Relaxed point defects in Li3Mg2NbO6 (Fddd)

Each is one defect in a periodic cell, named by the atoms that it adds and removes. Nearby atoms may have rearranged, and its site needn't be the most stable one. Unless it was free, the lattice is the bulk crystal's, which may come from another functional.

One O vacancy (Li24Mg16Nb8O47), relaxed in HSE06:
95
Lattice="0 -4.4289 -8.6656 5.7702 -13.2868 -8.6656 -5.7702 -13.2868 -8.6656" pbc="T T T"
O -0.672 -25.593 -22.432
Mg -0.704 -27.675 -22.326
Li 0.734 -25.483 -20.915
O -2.105 -23.402 -20.884
O -0.707 -25.265 -19.479
Li 2.173 -23.395 -19.5
Nb -0.702 -23.263 -19.489
O -0.706 -21.296 -19.482
O 0.7 -23.393 -18.09
O -2.12 -23.145 -18.095
Li 0.737 -21.058 -18.072
O -2.185 -18.923 -18.085
O 3.578 -18.923 -18.08
Mg 0.733 -25.467 -17.98
Mg -2.15 -21.034 -18.01
Mg 3.62 -21.023 -17.985
Li -0.706 -23.278 -16.57
O 2.135 -21.18 -16.554
O -0.673 -20.906 -16.559
Li -3.592 -18.784 -16.561
Mg -0.706 -18.811 -16.635
Li 2.165 -18.746 -16.566
O -0.753 -16.723 -16.523
O 5.025 -16.717 -16.525
O 0.727 -23.033 -15.155
Li -2.153 -21.025 -15.159
Nb 0.731 -21.041 -15.166
O 0.734 -19.06 -15.154
O -2.15 -18.593 -15.144
O 3.613 -18.581 -15.145
Li -5.039 -16.572 -15.13
Nb -2.153 -16.608 -15.134
Nb 3.61 -16.594 -15.135
Li 0.728 -16.54 -15.15
O -2.156 -14.617 -15.141
O 3.617 -14.612 -15.145
O 2.132 -20.937 -13.773
O -0.669 -12.311 -13.765
Mg -3.592 -18.822 -13.661
Li -0.707 -18.841 -13.733
Mg 2.169 -18.829 -13.673
O -3.555 -16.738 -13.739
O 2.211 -16.726 -13.744
O -0.746 -16.468 -13.743
O 5.017 -16.477 -13.727
Mg -0.706 -14.389 -13.659
Li 2.176 -14.35 -13.719
Li -3.595 -14.347 -13.733
Mg 0.737 -16.601 -12.288
Mg -2.148 -12.185 -12.313
Mg 3.623 -12.188 -12.317
O 0.696 -18.711 -12.215
Li -2.14 -16.576 -12.227
Li 3.605 -16.499 -12.242
O -4.999 -14.495 -12.202
O 0.771 -14.502 -12.204
O -2.191 -14.25 -12.215
O 3.583 -14.267 -12.21
Li 0.72 -12.163 -12.223
O -2.14 -10.168 -12.24
O 0.714 -9.832 -12.171
Li 2.22 -10.101 -10.854
O 2.188 -16.352 -10.814
O -3.577 -16.337 -10.818
Nb -3.579 -14.369 -10.815
Nb 2.167 -14.371 -10.8
Li -0.704 -14.182 -10.814
Li 5.062 -14.226 -10.809
O -3.603 -12.382 -10.811
O 2.188 -12.384 -10.828
O -0.723 -11.99 -10.833
Nb -0.736 -9.925 -10.847
O -0.655 -7.996 -10.756
O -4.997 -14.262 -9.408
O 0.772 -14.226 -9.418
Li 3.608 -12.155 -9.388
Li -2.13 -12.149 -9.399
Mg 0.701 -12.123 -9.354
O -2.091 -9.838 -9.414
Li 0.747 -7.575 -9.376
Mg -3.594 -9.969 -7.968
Mg 2.186 -9.951 -7.965
Mg -0.717 -5.514 -7.953
O -3.556 -12.052 -7.866
O 2.211 -12.051 -7.871
Li -0.751 -9.993 -7.866
O 2.132 -7.872 -7.889
O -0.677 -7.593 -7.869
O 0.729 -9.737 -6.499
Li -2.157 -7.755 -6.487
Nb 0.726 -7.742 -6.486
O 0.732 -5.757 -6.467
O 2.139 -7.626 -5.096
Li -0.729 -5.535 -5.07
Mg 0.755 -3.306 -3.615
